Relaxed point defects in CdZnGe2O6 (C2/c)

Each is one defect in a periodic cell, named by the atoms that it adds and removes. Nearby atoms may have rearranged, and its site needn't be the most stable one. Unless it was free, the lattice is the bulk crystal's, which may come from another functional.

Zn in place of one Ge atom (Cd8Ge15O48Zn9, charge -2), relaxed in r2SCAN:
80
Lattice="-8.6511 0 -5.3104 1.345 -9.1872 -5.1666 -1.345 -9.1872 5.1666" pbc="T T T"
Zn -7.589 -9.979 -9.184
O -4.215 -9.685 -8.099
O -7.023 -9.968 -7.192
O -6.923 -6.923 -7.069
Ge -5.302 -10.063 -6.788
Cd -8.292 -11.804 -6.608
Cd -3.378 -7.228 -6.589
Cd -8.276 -2.62 -6.573
Ge -6.284 -5.473 -6.375
O -4.822 -11.542 -5.976
O -4.626 -5.312 -5.856
O -4.978 -8.725 -5.584
O -7.359 -14.223 -4.973
O -7.35 -5.078 -4.958
O -2.351 -9.693 -4.859
O -7.843 -17.642 -4.679
O -7.717 -8.406 -4.623
O -2.709 -12.999 -4.546
O -7.613 -11.478 -4.529
O -2.619 -6.897 -4.498
O -7.558 -2.303 -4.505
Zn -6.031 -17.388 -4.184
Ge -6.019 -8.337 -4.18
Ge -1.022 -12.898 -4.09
Cd -8.915 -15.819 -4.023
Zn -8.984 -10.033 -3.993
Zn -4.048 -14.647 -3.888
Cd -4.008 -11.14 -3.943
Zn -4.002 -5.448 -3.932
Ge -6.974 -12.909 -3.784
Ge -6.969 -3.759 -3.779
Ge -2.007 -8.323 -3.721
O -0.41 -11.448 -3.356
O -5.445 -6.878 -3.43
O -5.499 -15.811 -3.317
O -5.297 -12.924 -3.306
O -5.287 -3.847 -3.306
O -0.34 -8.396 -3.213
O -5.669 -9.725 -3.084
O -0.646 -14.224 -2.913
O -0.672 -5.093 -2.944
O -8.024 -13.332 -2.376
O -8.014 -4.146 -2.364
O -3.04 -8.702 -2.282
O -8.348 -9.984 -2.056
O -8.237 -6.908 -1.957
O -3.388 -5.396 -1.969
O -3.382 -14.468 -1.931
O -3.232 -11.484 -1.863
O -3.268 -2.351 -1.875
Ge -6.65 -9.999 -1.574
Ge -1.702 -14.604 -1.49
Ge -1.698 -5.468 -1.508
Zn -9.649 -8.364 -1.394
Zn -4.684 -12.901 -1.332
Zn 0.329 -8.36 -1.277
Cd -4.703 -7.223 -1.318
Zn -4.707 -3.732 -1.338
Ge -7.637 -5.479 -1.184
Ge -2.65 -10.033 -1.112
Ge -2.668 -0.903 -1.13
O -6.117 -11.501 -0.851
O -1.13 -16.069 -0.777
O -0.96 -9.955 -0.656
O -1.115 -6.915 -0.746
O -5.952 -5.348 -0.734
O -0.99 -0.853 -0.677
O -6.194 -8.672 -0.523
O -1.327 -13.258 -0.331
O -1.333 -4.122 -0.35
O -3.647 -9.675 0.342
O -4.067 -12.965 0.645
O -3.871 -6.848 0.761
Ge -2.376 -12.902 1.094
Cd -5.449 -11.081 1.231
Cd -0.349 -6.556 1.311
Ge -3.308 -8.316 1.492
O -1.767 -11.466 1.854
O -1.615 -8.415 1.952
O -4.335 -8.712 2.913

Zn in place of one Ge atom (Cd8Ge15O48Zn9, charge -1, atomic moments summing to 0.9 μB), loosely relaxed in r2SCAN:
80
Lattice="-8.6511 0 -5.3104 1.345 -9.1872 -5.1666 -1.345 -9.1872 5.1666" pbc="T T T"
Zn -7.605 -9.996 -9.179
O -4.234 -9.668 -8.112
O -7.024 -9.962 -7.198
O -6.873 -6.908 -7.109
Ge -5.309 -10.058 -6.783
Cd -8.31 -11.794 -6.607
Zn -8.307 -8.349 -6.593
Cd -8.297 -2.61 -6.577
Cd -3.338 -7.25 -6.515
Ge -6.305 -5.453 -6.353
O -4.808 -11.53 -5.977
O -4.619 -5.354 -5.894
O -4.975 -8.709 -5.596
O -7.323 -14.275 -4.909
O -2.357 -9.677 -4.855
O -7.358 -5.078 -4.937
O -7.834 -17.631 -4.675
O -7.714 -8.399 -4.634
O -2.707 -12.994 -4.546
O -7.605 -11.479 -4.534
O -2.594 -6.878 -4.455
O -7.566 -2.297 -4.505
Zn -6.047 -17.433 -4.218
Ge -6.019 -8.33 -4.185
Ge -1.016 -12.896 -4.09
Cd -8.981 -15.799 -4.026
Zn -3.961 -14.581 -3.911
Cd -4.014 -11.139 -3.935
Zn -4.007 -5.44 -3.931
Ge -6.981 -12.902 -3.771
Ge -6.983 -3.747 -3.762
Ge -2.001 -8.325 -3.699
O -5.341 -15.924 -3.387
O -0.419 -11.442 -3.357
O -5.444 -6.871 -3.435
O -5.298 -12.969 -3.298
O -5.294 -3.843 -3.312
O -0.326 -8.404 -3.215
O -5.671 -9.719 -3.085
O -0.655 -14.231 -2.919
O -0.669 -5.081 -2.939
O -8.025 -13.307 -2.353
O -3.041 -8.707 -2.272
O -8.022 -4.133 -2.341
O -8.363 -9.975 -2.063
O -3.392 -5.386 -1.961
O -3.388 -14.505 -1.938
O -3.233 -11.494 -1.862
O -8.25 -6.903 -1.943
O -3.267 -2.338 -1.87
Ge -6.665 -10.008 -1.59
Ge -1.7 -14.615 -1.493
Ge -1.7 -5.462 -1.508
Zn -9.66 -8.363 -1.409
Zn -4.686 -12.901 -1.328
Cd -4.7 -7.223 -1.337
Zn -4.702 -3.726 -1.348
Ge -7.642 -5.475 -1.177
Ge -2.653 -10.043 -1.107
Ge -2.671 -0.892 -1.12
O -6.118 -11.496 -0.853
O -1.135 -16.086 -0.778
O -1.1 -6.908 -0.756
O -0.964 -9.953 -0.655
O -5.954 -5.352 -0.718
O -0.989 -0.824 -0.672
O -6.226 -8.664 -0.538
O -1.333 -4.114 -0.351
O -1.324 -13.277 -0.33
O -3.669 -9.673 0.335
O -4.073 -12.974 0.637
O -3.904 -6.86 0.759
Ge -2.381 -12.901 1.089
Cd -5.441 -11.09 1.233
Zn -0.34 -10.034 1.308
Cd -0.352 -6.561 1.314
Ge -3.319 -8.325 1.49
O -1.778 -11.46 1.841
O -1.628 -8.409 1.945
O -4.354 -8.707 2.912

Ge in place of one O atom (Cd8Ge17O47Zn8, charge +2), loosely relaxed in r2SCAN:
80
Lattice="-8.6511 0 -5.3104 1.345 -9.1872 -5.1666 -1.345 -9.1872 5.1666" pbc="T T T"
O -4.353 -9.728 -8.298
O -6.358 -6.664 -7.476
O -7.023 -9.931 -7.22
Ge -5.319 -10.033 -6.801
Cd -3.11 -7.156 -6.335
Ge -6.2 -5.279 -6.318
O -4.743 -11.467 -6.009
O -4.534 -5.293 -5.804
O -4.943 -8.614 -5.712
O -2.382 -9.619 -4.868
O -7.317 -5.138 -4.942
O -7.913 -17.81 -4.776
O -7.092 -14.473 -4.661
O -7.66 -8.369 -4.711
O -2.652 -12.94 -4.599
O -7.582 -11.504 -4.614
O -7.611 -2.36 -4.514
O -2.46 -6.828 -4.291
Ge -5.968 -8.305 -4.245
Ge -0.958 -12.901 -4.145
Zn -3.759 -14.445 -3.936
Cd -3.939 -11.104 -3.94
Zn 0.961 -10.111 -3.895
Zn -3.966 -5.42 -3.852
Ge -6.931 -12.823 -3.74
Ge -6.994 -3.776 -3.745
Ge -1.984 -8.361 -3.63
O -0.454 -11.442 -3.364
O -5.39 -6.89 -3.422
Ge -6.046 -15.632 -3.29
O -5.236 -12.914 -3.313
O -5.307 -3.856 -3.293
O -0.289 -8.472 -3.196
O -5.643 -9.711 -3.145
O -0.618 -14.258 -2.994
O -0.567 -5.053 -2.928
O -7.966 -13.146 -2.298
O -8.007 -4.159 -2.283
O -3.038 -8.752 -2.234
O -8.365 -9.999 -2.132
O -3.32 -14.509 -1.97
O -3.17 -11.549 -1.86
O -8.285 -6.933 -1.902
O -3.355 -5.381 -1.915
O -3.291 -2.322 -1.911
Ge -6.665 -10.11 -1.711
Ge -1.619 -14.618 -1.545
Ge -1.646 -5.465 -1.541
Cd -4.658 -7.255 -1.354
Zn -4.673 -3.71 -1.373
Zn -4.601 -12.897 -1.331
Cd 0.333 -11.801 -1.342
Zn 0.257 -8.487 -1.264
Cd 0.29 -2.598 -1.303
Ge -7.601 -5.525 -1.18
Ge -2.671 -10.093 -1.071
Ge -2.725 -0.882 -1.143
O -1.152 -16.137 -0.853
O -6.076 -11.529 -0.903
O -0.967 -6.901 -0.832
O -1.042 -0.831 -0.721
O -0.975 -9.997 -0.643
O -5.937 -5.425 -0.646
O -6.344 -8.778 -0.544
O -1.273 -4.122 -0.381
O -1.193 -13.364 -0.315
O -3.736 -9.677 0.316
O -4 -13.027 0.624
O -4.009 -6.892 0.749
Ge -7.549 -8.513 0.766
Ge -2.31 -12.92 1.056
Cd -0.546 -15.842 1.23
Cd -5.37 -11.188 1.182
Zn -0.359 -10.061 1.282
Cd -0.341 -6.608 1.294
Ge -3.377 -8.338 1.476
O -1.779 -11.445 1.779
O -1.67 -8.415 1.87
O -4.442 -8.694 2.891
Zn -1.11 -8.416 3.799

Ge in place of one O atom (Cd8Ge17O47Zn8, charge +4), loosely relaxed in r2SCAN:
80
Lattice="-8.6511 0 -5.3104 1.345 -9.1872 -5.1666 -1.345 -9.1872 5.1666" pbc="T T T"
O -4.235 -9.363 -7.949
Ge -5.487 -10.491 -7.364
O -7.102 -9.851 -7.19
O -6.945 -6.927 -7.146
Cd -8.303 -11.81 -6.628
Ge -6.344 -5.466 -6.454
O -4.814 -11.564 -6.175
O -4.743 -5.808 -5.751
O -7.28 -14.312 -5.054
Ge -4.784 -7.641 -5.051
O -7.381 -4.8 -5.127
O -2.372 -9.725 -4.935
O -7.719 -17.601 -4.642
O -2.708 -12.956 -4.595
O -7.541 -11.484 -4.582
O -2.916 -7.077 -4.604
O -7.806 -8.326 -4.529
Ge -6.043 -17.431 -4.137
Ge -1.024 -12.857 -4.134
Cd -4.158 -11.068 -4.094
Zn -3.934 -14.524 -3.982
Zn -8.97 -10.102 -4.044
Zn -3.747 -5.215 -3.961
Ge -6.928 -12.945 -3.883
O -7.2 -2.117 -3.857
Zn 0.864 -9.905 -3.809
Ge -2.018 -8.385 -3.777
Ge -6.817 -3.844 -3.734
O -5.478 -15.891 -3.552
O -5.253 -12.966 -3.362
O -0.367 -11.446 -3.372
O -5.46 -6.973 -3.42
O -0.354 -8.298 -3.321
O -5.135 -3.931 -3.328
Ge -6.816 -8.098 -3.136
O -0.634 -14.196 -2.974
O -0.628 -5.076 -3.004
O -5.852 -9.575 -2.765
O -7.972 -4.409 -2.481
O -7.938 -13.315 -2.441
O -3.041 -8.704 -2.35
O -3.215 -11.434 -2.071
O -3.341 -14.461 -1.974
O -7.917 -7.148 -1.987
O -3.304 -5.446 -2.036
O -8.389 -10.09 -1.912
O -3.177 -2.444 -1.904
Cd -4.258 -16.46 -1.803
Ge -1.635 -14.595 -1.543
Zn -4.499 -12.798 -1.454
Ge -1.625 -5.446 -1.549
Zn -4.603 -3.788 -1.37
Ge -6.728 -10.262 -1.343
Zn 0.325 -8.305 -1.251
Cd 0.326 -2.722 -1.282
Ge -2.599 -10.056 -1.218
Cd -4.434 -7.258 -1.241
Ge -7.495 -5.555 -1.196
Ge -2.612 -1.012 -1.116
O -1.085 -16.093 -0.849
O -1.111 -6.916 -0.788
O -5.811 -5.46 -0.796
O -6.112 -11.742 -0.701
O -0.933 -9.938 -0.712
O -0.934 -0.91 -0.598
O -1.237 -13.275 -0.379
O -1.311 -4.093 -0.382
O -6.305 -8.862 -0.266
O -3.628 -9.673 0.214
O -3.942 -12.954 0.499
O -3.873 -6.915 0.875
Ge -2.27 -12.875 1.035
Cd -0.33 -15.723 1.24
Cd -5.22 -11.104 1.254
Cd -0.555 -6.472 1.273
Ge -3.202 -8.418 1.44
O -1.757 -11.426 1.826
O -1.537 -8.453 1.968
O -4.231 -8.905 2.832
Zn -1.111 -8.491 3.928

Ge in place of one O atom (Cd8Ge17O47Zn8, charge +6), loosely relaxed in r2SCAN:
80
Lattice="-8.6511 0 -5.3104 1.345 -9.1872 -5.1666 -1.345 -9.1872 5.1666" pbc="T T T"
O -4.362 -9.337 -7.881
O -7.198 -9.877 -7.265
Ge -5.554 -10.108 -6.873
Ge -6.06 -5.438 -6.317
O -5.7 -7.256 -6.199
O -4.941 -11.347 -5.884
O -4.519 -5.265 -5.353
O -7.287 -14.362 -5.263
O -7.268 -4.941 -5.114
O -2.378 -9.84 -5.002
O -7.803 -17.499 -4.651
O -7.752 -8.502 -4.668
O -2.923 -7.28 -4.749
Ge -4.66 -6.985 -4.737
O -2.768 -12.955 -4.561
O -7.485 -2.105 -4.614
O -7.647 -11.664 -4.513
Ge -6.129 -17.45 -4.162
Ge -1.07 -12.88 -4.151
Zn -3.97 -14.546 -4.035
Ge -6.943 -13.145 -3.959
Cd -4.22 -11.083 -3.85
Zn 0.921 -9.995 -3.942
Ge -6.933 -3.608 -3.921
Ge -1.987 -8.549 -3.833
O -5.468 -15.941 -3.619
Zn -3.75 -4.509 -3.586
O -0.402 -11.447 -3.43
O -0.335 -8.319 -3.351
O -5.311 -13.088 -3.347
O -5.589 -7.109 -3.272
O -5.34 -3.433 -3.207
Ge -6.996 -8.354 -3.124
O -0.706 -5.089 -3.096
O -0.662 -14.199 -2.968
O -7.952 -14.057 -2.703
O -5.74 -9.631 -2.681
O -7.982 -4.195 -2.578
O -3.012 -8.792 -2.406
O -7.947 -7.049 -2.151
O -8.21 -9.648 -2.147
O -3.296 -5.616 -2.133
O -3.423 -14.512 -1.971
O -3.235 -11.567 -1.987
Cd -4.239 -16.556 -1.895
O -3.205 -2.528 -1.925
Ge -1.712 -14.609 -1.577
Ge -1.63 -5.499 -1.611
Zn -4.573 -12.91 -1.405
Cd 0.332 -11.95 -1.36
Ge -6.758 -10.368 -1.372
Ge -7.474 -5.471 -1.409
Zn 0.11 -8.509 -1.264
Cd -4.498 -7.313 -1.251
Ge -2.645 -10.133 -1.235
Zn -4.812 -3.554 -1.226
Cd 0.23 -2.716 -1.21
Ge -2.614 -1.069 -1.193
O -1.247 -16.146 -0.897
O -6.382 -11.969 -0.871
O -0.897 -6.894 -0.885
O -5.813 -5.35 -0.904
O -0.978 -10.107 -0.728
O -0.952 -0.813 -0.72
O -1.274 -13.321 -0.383
O -1.353 -4.203 -0.377
O -6.354 -9.132 -0.1
O -3.651 -9.602 0.14
O -3.923 -12.629 0.524
O -3.893 -6.882 0.819
Ge -2.247 -12.815 1.027
Cd -0.425 -15.669 1.153
Cd -5.319 -10.838 1.243
Zn -0.351 -10.152 1.206
Cd -0.497 -6.42 1.199
Ge -3.198 -8.376 1.382
O -1.662 -11.455 1.931
O -1.535 -8.392 1.871
O -4.293 -9.027 2.676
Zn -1.176 -8.367 3.86

Ge in place of one O atom (Cd8Ge17O47Zn8, charge -2), loosely relaxed in r2SCAN:
80
Lattice="-8.6511 0 -5.3104 1.345 -9.1872 -5.1666 -1.345 -9.1872 5.1666" pbc="T T T"
O -7.179 -9.938 -7.296
O -5.252 -11.96 -6.959
Ge -5.449 -10.189 -7.009
O -6.797 -6.895 -6.992
Cd -8.243 -11.852 -6.586
Cd -3.293 -7.142 -6.574
Zn -8.262 -8.325 -6.507
Cd -8.222 -2.73 -6.5
Ge -6.249 -5.404 -6.28
O -4.536 -5.301 -5.924
Ge -4.31 -9.066 -5.43
O -7.335 -14.23 -4.967
O -7.306 -4.887 -4.956
O -1.832 -9.683 -4.688
O -7.737 -17.543 -4.602
O -2.759 -12.984 -4.613
O -7.497 -11.445 -4.528
O -7.771 -8.384 -4.529
O -7.631 -2.282 -4.427
O -2.421 -6.721 -4.344
Ge -6.035 -17.47 -4.185
Ge -1.075 -12.933 -4.094
Ge -6.033 -8.285 -4.138
Zn -3.975 -14.625 -3.982
Zn -8.974 -10.013 -3.968
Cd -8.907 -15.694 -3.929
Cd -4.031 -11.129 -3.949
Zn 0.907 -10.022 -3.899
Cd -8.868 -6.449 -3.939
Zn -4.014 -5.505 -3.937
Ge -6.933 -12.911 -3.789
Ge -1.856 -8.214 -3.668
O -5.467 -15.978 -3.492
Ge -6.917 -3.621 -3.545
O -5.61 -6.736 -3.366
O -5.161 -3.92 -3.45
O -5.239 -12.981 -3.35
O -0.425 -11.552 -3.285
O -5.717 -0.603 -3.293
O -0.191 -8.257 -3.138
O -0.776 -14.34 -2.993
O -0.597 -5.033 -2.87
O -5.672 -9.496 -2.791
O -8.2 -4.509 -2.556
O -7.967 -13.337 -2.393
O -2.912 -8.654 -2.258
O -3.38 -14.542 -1.981
O -8.395 -10.025 -1.991
O -3.367 -5.397 -1.952
O -3.225 -11.506 -1.893
O -8.195 -7.083 -1.826
O -3.331 -2.239 -1.817
Ge -1.698 -14.657 -1.482
Ge -6.72 -10.028 -1.494
Ge -1.682 -5.469 -1.487
Cd -4.706 -7.279 -1.417
Zn -4.679 -3.783 -1.442
Zn -4.649 -12.886 -1.335
Ge -2.606 -10.059 -1.158
Ge -7.651 -5.565 -1.198
Ge -2.556 -0.827 -1.15
O -6.117 -11.519 -0.825
O -5.969 -5.355 -0.761
O -1.092 -16.087 -0.716
O -1.052 -6.87 -0.685
O -0.848 -0.826 -0.742
O -0.941 -10.015 -0.633
O -6.302 -8.662 -0.389
O -1.384 -4.083 -0.359
O -1.298 -13.301 -0.344
O -3.649 -9.673 0.267
O -3.983 -12.956 0.622
O -3.941 -6.886 0.649
Ge -2.311 -12.899 1.106
Cd -5.32 -11.156 1.226
Ge -3.271 -8.303 1.395
O -1.705 -11.47 1.879
O -1.602 -8.357 1.904
O -4.281 -8.708 2.83
Zn -1.029 -8.37 3.895

Ge in place of one O atom (Cd8Ge17O47Zn8, charge +3, atomic moments summing to 0.8 μB), loosely relaxed in r2SCAN:
80
Lattice="-8.6511 0 -5.3104 1.345 -9.1872 -5.1666 -1.345 -9.1872 5.1666" pbc="T T T"
O -4.31 -9.714 -8.23
O -6.374 -6.6 -7.508
O -7.02 -9.933 -7.221
Ge -5.333 -10.047 -6.759
Cd -3.1 -7.239 -6.309
Ge -6.214 -5.239 -6.32
O -4.743 -11.488 -5.99
O -4.517 -5.372 -5.9
O -4.952 -8.617 -5.699
O -2.381 -9.616 -4.872
O -7.31 -5.095 -4.943
O -7.86 -17.712 -4.715
O -7.135 -14.461 -4.701
O -7.666 -8.367 -4.709
O -2.653 -12.936 -4.595
O -7.558 -11.466 -4.623
O -7.568 -2.295 -4.513
O -2.452 -6.832 -4.276
Ge -5.979 -8.3 -4.231
Ge -0.958 -12.893 -4.138
Zn -3.692 -14.487 -3.986
Cd -3.954 -11.131 -3.934
Zn 0.963 -10.082 -3.881
Zn -3.958 -5.429 -3.874
Ge -6.971 -12.811 -3.756
Ge -6.982 -3.73 -3.748
Ge -1.983 -8.372 -3.618
O -0.447 -11.432 -3.368
O -5.391 -6.875 -3.433
Ge -6.139 -15.549 -3.342
O -5.287 -13.087 -3.306
O -5.29 -3.851 -3.314
O -0.285 -8.478 -3.187
O -5.642 -9.707 -3.127
O -0.641 -14.258 -2.989
O -0.573 -5.029 -2.914
O -7.981 -13.102 -2.295
O -8.004 -4.135 -2.301
O -3.041 -8.772 -2.233
O -8.366 -9.975 -2.106
O -3.357 -14.585 -2.001
O -3.189 -11.571 -1.88
O -8.277 -6.926 -1.924
O -3.359 -5.366 -1.918
O -3.248 -2.324 -1.894
Ge -6.667 -10.115 -1.698
Ge -1.648 -14.638 -1.552
Ge -1.652 -5.456 -1.531
Cd -4.639 -7.253 -1.382
Zn -4.647 -3.709 -1.382
Zn -4.593 -12.925 -1.337
Cd 0.313 -11.81 -1.342
Cd 0.27 -2.578 -1.293
Zn 0.234 -8.504 -1.248
Ge -7.597 -5.51 -1.217
Ge -2.679 -10.119 -1.078
Ge -2.695 -0.876 -1.128
O -6.063 -11.54 -0.907
O -1.156 -16.142 -0.847
O -0.969 -6.897 -0.838
O -5.944 -5.435 -0.652
O -1.009 -0.781 -0.69
O -0.986 -10.023 -0.641
O -6.327 -8.784 -0.507
O -1.266 -4.12 -0.366
O -1.233 -13.368 -0.331
O -3.732 -9.706 0.318
O -4.009 -13.048 0.611
O -4.001 -6.929 0.719
Ge -7.5 -8.578 0.811
Ge -2.321 -12.912 1.058
Cd -0.62 -15.811 1.242
Cd -5.33 -11.205 1.191
Zn -0.365 -10.041 1.293
Cd -0.349 -6.594 1.283
Ge -3.361 -8.361 1.467
O -1.779 -11.439 1.778
O -1.658 -8.416 1.869
O -4.424 -8.703 2.889
Zn -1.091 -8.378 3.81

Ge in place of one O atom (Cd8Ge17O47Zn8, charge +5, atomic moments summing to 0.7 μB), loosely relaxed in r2SCAN:
80
Lattice="-8.6511 0 -5.3104 1.345 -9.1872 -5.1666 -1.345 -9.1872 5.1666" pbc="T T T"
O -4.348 -9.225 -7.633
O -7.112 -9.868 -7.21
Cd -8.264 -11.87 -6.668
Ge -5.515 -9.952 -6.527
O -6.399 -7.094 -6.417
Ge -6.203 -5.281 -6.37
O -4.877 -11.431 -5.906
O -4.604 -5.595 -5.606
O -7.265 -14.306 -5.251
Ge -5.046 -7.399 -5.096
O -7.34 -4.793 -5.103
O -2.348 -9.81 -4.956
O -3.137 -7.283 -4.703
O -7.766 -17.483 -4.576
O -2.708 -12.975 -4.593
O -7.747 -8.592 -4.58
O -7.389 -2.029 -4.63
O -7.558 -11.551 -4.535
Ge -1.015 -12.877 -4.163
Zn -3.925 -14.587 -4.081
Ge -6.108 -17.517 -4.002
Ge -6.91 -13.056 -3.975
Cd -4.114 -11.128 -3.894
Zn 0.975 -9.944 -3.892
Zn -3.827 -4.955 -3.874
Ge -6.89 -3.531 -3.882
Ge -2.043 -8.446 -3.838
O -5.4 -15.976 -3.616
O -5.678 -7.135 -3.452
O -5.261 -13.109 -3.396
O -0.316 -11.455 -3.449
O -0.369 -8.261 -3.374
O -5.23 -3.603 -3.305
O -0.719 -5.121 -3.11
O -0.602 -14.203 -2.985
Ge -7.012 -8.382 -3.017
O -8.042 -13.841 -2.766
O -7.936 -4.134 -2.543
O -5.743 -9.572 -2.437
O -3.021 -8.768 -2.384
O -8.243 -9.668 -2.057
O -7.97 -7.031 -2.1
O -3.326 -5.508 -2.109
O -3.335 -14.471 -2.011
O -3.214 -11.537 -1.972
O -3.129 -2.47 -1.89
Cd -4.207 -16.459 -1.799
Ge -1.635 -14.563 -1.569
Ge -1.647 -5.492 -1.616
Zn -4.557 -12.907 -1.47
Cd -4.505 -7.308 -1.405
Ge -7.464 -5.443 -1.395
Zn 0.261 -8.412 -1.275
Zn -4.675 -3.656 -1.329
Ge -6.834 -10.441 -1.247
Ge -2.612 -10.096 -1.228
Cd 0.21 -2.671 -1.205
Ge -2.6 -0.988 -1.162
O -6.462 -12.127 -1.01
O -0.951 -6.909 -0.883
O -5.789 -5.395 -0.933
O -1.186 -16.081 -0.843
O -0.937 -10.028 -0.762
O -0.929 -0.771 -0.682
O -1.254 -13.248 -0.391
O -1.327 -4.191 -0.406
O -3.604 -9.682 0.2
O -6.399 -9.394 0.154
O -3.974 -12.81 0.5
O -3.88 -6.904 0.688
Ge -2.284 -12.847 1.019
Cd -0.349 -15.654 1.222
Zn -0.38 -10.142 1.197
Cd -0.438 -6.437 1.177
Cd -5.215 -10.988 1.29
Ge -3.208 -8.361 1.362
O -1.699 -11.466 1.897
O -1.548 -8.358 1.888
O -4.266 -8.935 2.719
Zn -1.179 -8.333 3.895

Ge in place of one O atom (Cd8Ge17O47Zn8, charge -1, atomic moments summing to 0.7 μB), loosely relaxed in r2SCAN:
80
Lattice="-8.6511 0 -5.3104 1.345 -9.1872 -5.1666 -1.345 -9.1872 5.1666" pbc="T T T"
O -7.105 -9.928 -7.249
Ge -5.379 -10.256 -7.011
O -6.781 -6.921 -7.005
O -5.215 -12.004 -6.928
Cd -8.244 -11.835 -6.61
Zn -8.247 -8.328 -6.506
Cd -8.236 -2.719 -6.482
Ge -6.246 -5.417 -6.297
O -4.536 -5.305 -5.926
Ge -4.329 -8.879 -5.527
O -7.344 -14.249 -4.97
O -7.299 -4.922 -4.958
O -2.155 -9.624 -4.779
O -7.731 -17.571 -4.603
O -2.771 -12.917 -4.618
O -7.506 -11.454 -4.541
O -7.744 -8.399 -4.522
O -7.619 -2.306 -4.402
O -2.434 -6.736 -4.342
Ge -6.022 -17.484 -4.207
Ge -1.079 -12.888 -4.106
Ge -6.035 -8.304 -4.063
Zn -3.968 -14.583 -3.993
Zn -8.971 -10.03 -3.964
Cd -8.915 -15.723 -3.935
Cd -4.088 -11.111 -3.932
Zn 0.971 -10.033 -3.864
Cd -8.876 -6.46 -3.933
Zn -4.007 -5.522 -3.936
Ge -6.956 -12.925 -3.8
Ge -1.88 -8.216 -3.644
Ge -6.905 -3.67 -3.557
O -5.455 -15.98 -3.547
O -5.15 -3.945 -3.458
O -5.256 -12.97 -3.364
O -0.467 -11.474 -3.311
O -5.586 -6.776 -3.298
O -5.684 -0.603 -3.286
O -0.208 -8.349 -3.178
O -0.753 -14.282 -3.001
O -0.59 -5.051 -2.884
O -5.675 -9.633 -2.847
O -8.19 -4.518 -2.551
O -7.981 -13.348 -2.396
O -2.947 -8.665 -2.257
O -3.347 -14.464 -2.002
O -8.409 -10.031 -1.977
O -3.241 -11.479 -1.895
O -3.35 -5.407 -1.942
O -8.19 -7.095 -1.821
O -3.369 -2.24 -1.816
Cd -4.554 -16.235 -1.488
Ge -1.667 -14.607 -1.491
Ge -6.727 -10.073 -1.497
Ge -1.662 -5.463 -1.484
Zn -4.66 -3.822 -1.453
Zn -4.649 -12.881 -1.332
Cd -4.678 -7.261 -1.348
Ge -7.646 -5.577 -1.189
Ge -2.602 -10.053 -1.14
Ge -2.604 -0.835 -1.142
O -6.136 -11.556 -0.815
O -5.961 -5.361 -0.757
O -1.096 -16.055 -0.73
O -1.03 -6.875 -0.701
O -0.925 -0.803 -0.664
O -0.93 -9.995 -0.635
O -6.293 -8.694 -0.42
O -1.383 -4.067 -0.363
O -1.281 -13.26 -0.343
O -3.642 -9.66 0.284
O -3.971 -12.964 0.622
O -3.917 -6.865 0.701
Ge -2.301 -12.897 1.113
Cd -5.298 -11.175 1.212
Ge -3.259 -8.301 1.422
O -1.718 -11.465 1.905
O -1.588 -8.366 1.921
O -4.285 -8.704 2.845
Zn -1.043 -8.366 3.906

Ge in place of one Cd atom (Cd7Ge17O48Zn8, charge +2), loosely relaxed in r2SCAN:
80
Lattice="-8.6511 0 -5.3104 1.345 -9.1872 -5.1666 -1.345 -9.1872 5.1666" pbc="T T T"
Zn -7.635 -10.205 -9.204
O -4.364 -9.618 -8.247
O -6.978 -6.722 -7.484
O -7.06 -9.888 -7.304
Ge -5.366 -10.015 -6.798
Cd -8.298 -11.803 -6.645
Cd -3.32 -7.214 -6.55
Ge -6.309 -5.368 -6.488
O -4.756 -11.463 -6.068
O -4.643 -5.385 -5.98
O -5.025 -8.647 -5.662
O -7.319 -5.116 -5.019
O -7.429 -14.359 -4.872
O -2.276 -9.636 -4.836
O -7.689 -8.406 -4.672
O -7.783 -17.321 -4.571
O -2.698 -13.034 -4.596
O -7.533 -11.462 -4.603
O -2.575 -6.815 -4.511
O -7.528 -2.325 -4.531
Ge -6.015 -17.413 -4.175
Ge -6.008 -8.307 -4.176
Cd -3.997 -11.165 -3.991
Cd -8.982 -6.576 -4.032
Zn -4.012 -5.426 -3.981
Zn -3.97 -14.61 -3.944
Ge -6.975 -12.911 -3.826
Ge -6.958 -3.8 -3.796
Ge -1.987 -8.239 -3.744
O -5.418 -15.987 -3.418
O -5.29 -13.009 -3.35
O -0.43 -11.523 -3.401
O -5.423 -6.853 -3.433
O -0.223 -8.142 -3.335
O -5.27 -3.848 -3.33
O -0.532 -5.214 -3.081
O -5.631 -9.646 -3.016
O -0.653 -14.312 -2.915
O -8.011 -13.163 -2.374
O -8.029 -4.169 -2.383
O -2.928 -8.653 -2.285
O -8.369 -9.963 -2.058
O -3.303 -5.367 -2.032
O -3.333 -14.578 -1.948
O -3.251 -11.482 -1.926
O -8.294 -6.931 -1.943
O -3.22 -2.279 -1.858
Ge -6.673 -10.043 -1.594
Ge -1.616 -5.507 -1.587
Zn -9.616 -8.39 -1.474
Ge -1.665 -14.558 -1.448
Zn -4.662 -12.906 -1.379
Cd -4.666 -7.174 -1.377
Zn -4.66 -3.746 -1.378
Zn 0.29 -8.41 -1.273
Cd 0.325 -2.613 -1.275
Ge -2.654 -10.051 -1.153
Ge -7.696 -5.492 -1.177
Ge -2.615 -0.833 -1.122
O -6.07 -11.477 -0.829
O -1.018 -6.937 -0.809
O -0.959 -9.973 -0.69
O -6.007 -5.358 -0.734
O -0.922 -0.699 -0.62
O -6.407 -8.648 -0.459
O -0.998 -15.907 -0.439
O -1.309 -13.164 -0.396
O -1.286 -4.175 -0.39
O -3.693 -9.655 0.272
O -4.026 -13.015 0.595
O -3.908 -6.861 0.678
Ge -2.354 -3.805 1.03
Ge -2.339 -12.926 1.059
Cd -5.326 -11.162 1.235
Ge -0.366 -15.995 1.289
Zn -0.338 -10.07 1.284
Ge -3.32 -8.31 1.427
O -1.78 -11.487 1.85
O -1.638 -8.403 1.925
O -4.304 -8.65 2.912
